Relaxed surfaces of BiLiTe2 (I41/amd)

Miller indices refer to the conventional cell with roughly a = 6.2 Å, c = 12.2 Å. A slab's termination, or an adsorbate's site, needn't be the most stable one. Unless it was free, the lattice is the bulk crystal's, which may come from another functional.

A (101) slab (6 Bi, 6 Li and 12 Te atoms), relaxed in r2SCAN+rVV10:
24
Lattice="6.1749 0 0 -3.0875 6.931 0 0 0 29.6783" pbc="T T F"
Te 3.087 1.52 7.105
Li 0 1.561 7.671
Te 0 4.329 8.243
Bi 3.087 4.121 8.751
Bi 3.087 0.09 9.628
Te 0 0.104 10.071
Te 3.087 2.863 11.333
Li 0 2.808 11.402
Te 0 5.604 12.713
Li 3.087 5.552 12.677
Te 0 1.429 14.07
Bi 3.087 1.399 14.407
Bi 0 4.238 15.271
Te 3.087 4.208 15.609
Te 3.087 0.033 16.965
Li 0 0.085 17.002
Te 0 2.774 18.345
Li 3.087 2.829 18.277
Te 3.087 5.533 19.608
Bi 0 5.547 20.05
Bi 0 1.516 20.927
Te 3.087 1.308 21.435
Li 3.087 4.076 22.007
Te 0 4.117 22.574

A (112) slab (6 Bi, 6 Li and 12 Te atoms), relaxed in r2SCAN+rVV10:
24
Lattice="7.5875 0 0 0 8.7327 0 0 0 25.1923" pbc="T T F"
Te 3.579 2.385 7.254
Te 7.373 8.531 7.254
Bi 2.335 0.264 8.805
Bi 6.129 1.919 8.805
Li 2.618 3.963 9.47
Li 6.412 6.953 9.47
Te 5.129 4.571 10.712
Te 1.335 6.345 10.712
Te 5.043 0.218 10.872
Te 1.249 1.965 10.872
Li 3.843 2.202 12.596
Bi 0.05 4.491 12.596
Bi 3.843 6.425 12.596
Li 0.05 8.714 12.596
Te 2.644 0.218 14.32
Te 6.437 1.965 14.32
Te 2.558 4.571 14.48
Te 6.352 6.345 14.48
Li 5.068 3.963 15.723
Li 1.275 6.953 15.723
Bi 5.352 0.264 16.387
Bi 1.558 1.919 16.387
Te 4.108 2.385 17.939
Te 0.314 8.531 17.939

A (100) slab (8 Bi, 8 Li and 16 Te atoms), relaxed in r2SCAN+rVV10 with the first 16 atoms held:
32
Lattice="6.1749 0 0 0 12.4106 0 0 0 23.7224" pbc="T T F"
Te 0 0.017 10.317
Li 3.087 0 10.317
Li 0 3.103 10.317
Te 3.087 3.086 10.317
Te 0 6.188 10.317
Bi 3.087 6.205 10.317
Bi 0 9.308 10.317
Te 3.087 9.325 10.317
Bi 0 0 13.405
Te 0 3.12 13.405
Bi 3.087 3.103 13.405
Li 0 6.205 13.405
Te 3.087 6.222 13.405
Te 0 9.291 13.405
Li 3.087 9.308 13.405
Te 3.087 12.394 13.405
Te 0 3.13 7.16
Te 3.087 12.383 7.16
Te 3.087 6.217 7.349
Te 0 9.296 7.349
Bi 0 0.069 7.412
Bi 3.087 3.034 7.412
Li 0 6.29 7.514
Li 3.087 9.223 7.514
Li 3.087 0.085 16.208
Li 0 3.018 16.208
Bi 3.087 6.274 16.31
Bi 0 9.239 16.31
Te 0 0.012 16.373
Te 3.087 3.091 16.373
Te 0 6.178 16.562
Te 3.087 9.335 16.562
